Tetragonal Rb2CdF2Br2 from first principles

This crystal was derived from Rb2CdF2Cl2 (I4/mmm; itself a constructed crystal) by replacing Cl by Br.

How was it computed?
The DFT code relaxed the cell in r2SCAN, with the DFT code's soft PAW datasets, plane waves to 500 eV, Gaussian smearing of 0.02 eV. A copy was also relaxed with the hybrid HSE06, PBEsol and the hybrid B3LYP+SOC.

Computing times, on virtual CPUs of a shared Intel Xeon server
Method | k-points | One run
r2SCAN | 5×5×5 | 48 s on 1 CPU
PBEsol | 5×5×5 | 36 s on 1 CPU
r2SCAN+D3(BJ) | 5×5×5 | 25 s on 1 CPU
HSE06 | 4×4×4 | 47 s on 2 CPUs
B3LYP+SOC | 4×4×4 | 3.2 min on 4 CPUs
One run is the wall time to compute the 7-atom cell from scratch, at fixed geometry with those k-points, plus any analysis of its bands, orbitals and charges, which differs between methods. Semilocal runs correct the energies, forces and stresses of HSE06 and B3LYP+SOC for a coarse k-mesh, and a single run's time leaves them out.

The formation energy's elemental references include the Br2 molecule. B3LYP is a global hybrid with parameters that were fitted to molecules. The HSE06 k-mesh is coarse, which can put its gap about 0.05 eV off.

Where are the atoms?
The crystal is tetragonal, I4/mmm (No. 139), with a = 4.674 Å, c = 16.351 Å. Its sites are F 4c (0, 1/2, 0); Br 4e (0, 0, 0.1637); Rb 4e (0, 0, 0.3823); Cd 2a (0, 0, 0).

What does the calculation predict?
Band gap (eV): r2SCAN gives 3.87, HSE06 gives 4.64, PBEsol gives 3.24, B3LYP+SOC gives 4.53
Formation energy (eV/atom): r2SCAN gives −2.269, HSE06 gives −2.109, PBEsol gives −2.028
Volume per atom (Å³): r2SCAN gives 25.51, HSE06 gives 26.41, PBEsol gives 25.09, B3LYP+SOC gives 27.56
Mean static permittivity: r2SCAN gives 6.4, PBEsol gives 7.4
Bulk modulus (GPa): HSE06 gives 19, PBEsol gives 23, B3LYP+SOC gives 16
Harmonic-mean electron mass (m_e): r2SCAN gives 0.441, HSE06 gives 0.425, PBEsol gives 0.405
Mean electronic permittivity: r2SCAN gives 2.73, PBEsol gives 2.96
Shear modulus (GPa): HSE06 gives 10, PBEsol gives 10, B3LYP+SOC gives 9

In r2SCAN the gap is nearly direct; the valence edge is mainly Br p; the conduction edge is mainly Cd s and Rb s.

What is known of its stability?
At 0 K, r2SCAN finds no imaginary vibration at the zone centre.